Relaxed structures from a DFT study of the aqueous equilibrium [SnCl4(H2O)2] + Cl⁻ ⇌ [SnCl5(H2O)]⁻ + H2O

They can include metastable forms and fragments. Learned potentials proposed many of the starting structures.

A dissolved species (5 Cl, 2 H, 1 O and 1 Sn atoms, charge -1, singlet), relaxed in B3LYP-D4 in a continuum of water:
9
pbc="F F F"
Sn 0.253 -0.641 -0.148
Cl 1.141 -2.755 -0.963
Cl -1.301 -1.644 1.457
Cl 1.637 0.76 -1.617
Cl 1.906 -0.355 1.637
Cl -1.574 -0.51 -1.786
O -0.588 1.38 0.654
H -0.015 2.147 0.477
H -1.459 1.619 0.288

A dissolved species (5 Cl and 1 Sn atoms, charge -1, singlet), relaxed in B3LYP-D4 in a continuum of water:
6
pbc="F F F"
Sn 0 0 0
Cl -2.145 -1.193 -0.137
Cl 0.49 -1.118 2.061
Cl 0.674 -0.973 -2.083
Cl -1.164 2.092 0.025
Cl 2.145 1.192 0.134

A dissolved species (5 Cl, 2 H, 1 O and 1 Sn atoms, charge -1, singlet), relaxed in B3LYP-D4 in a continuum of water:
9
pbc="F F F"
Sn 0.055 0.695 0.113
Cl -0.358 0.627 -2.309
Cl -2.363 0.624 0.503
Cl 2.426 0.212 -0.301
Cl 0.283 3.116 0.194
Cl 0.439 0.385 2.514
O -0.153 -1.623 0.052
H 0.609 -2.078 -0.351
H -0.938 -1.959 -0.416

A dissolved species with 12 outer waters (5 Cl, 26 H, 13 O and 1 Sn atoms, charge -1, singlet), relaxed in B3LYP-D4 in a continuum of water:
45
pbc="F F F"
Sn 1.756 0.45 -1.933
Cl 0.105 0.106 -3.74
Cl -0.162 0.697 -0.331
Cl 3.583 0.041 -3.506
Cl 1.818 2.876 -2.251
Cl 3.342 0.533 -0.041
O 1.707 -1.678 -1.558
H 1.672 -1.998 -0.585
H 1.025 -2.232 -2.058
O -1.907 -2.004 -1.031
H -2.833 -1.754 -1.289
H -1.451 -1.158 -0.86
O 2.226 3.009 1.706
H 1.311 3.203 1.447
H 2.514 2.311 1.083
O 3.824 5.261 1.222
H 3.266 4.475 1.413
H 4.269 5.454 2.061
O 1.584 -2.612 0.847
H 0.699 -3.06 0.885
H 1.495 -1.881 1.5
O -1.233 -2.136 3.374
H -0.529 -1.482 3.143
H -2.047 -1.615 3.448
O -4.383 -1.181 -1.781
H -5.101 -1.494 -1.211
H -4.305 -0.211 -1.592
O -4.031 1.481 -1.284
H -3.677 1.585 -0.387
H -3.318 1.82 -1.88
O 0.819 -0.523 2.533
H 0.536 -0.006 1.756
H 1.318 0.117 3.099
O -0.12 -3.204 -2.658
H -0.282 -2.987 -3.589
H -0.886 -2.815 -2.161
O -0.971 -3.618 1.029
H -1.402 -3.083 0.325
H -1.172 -3.139 1.866
O 2.21 1.362 3.952
H 2.213 2.042 3.237
H 1.699 1.757 4.674
O -2.118 2.406 -3.029
H -1.63 3.158 -2.658
H -1.433 1.728 -3.189
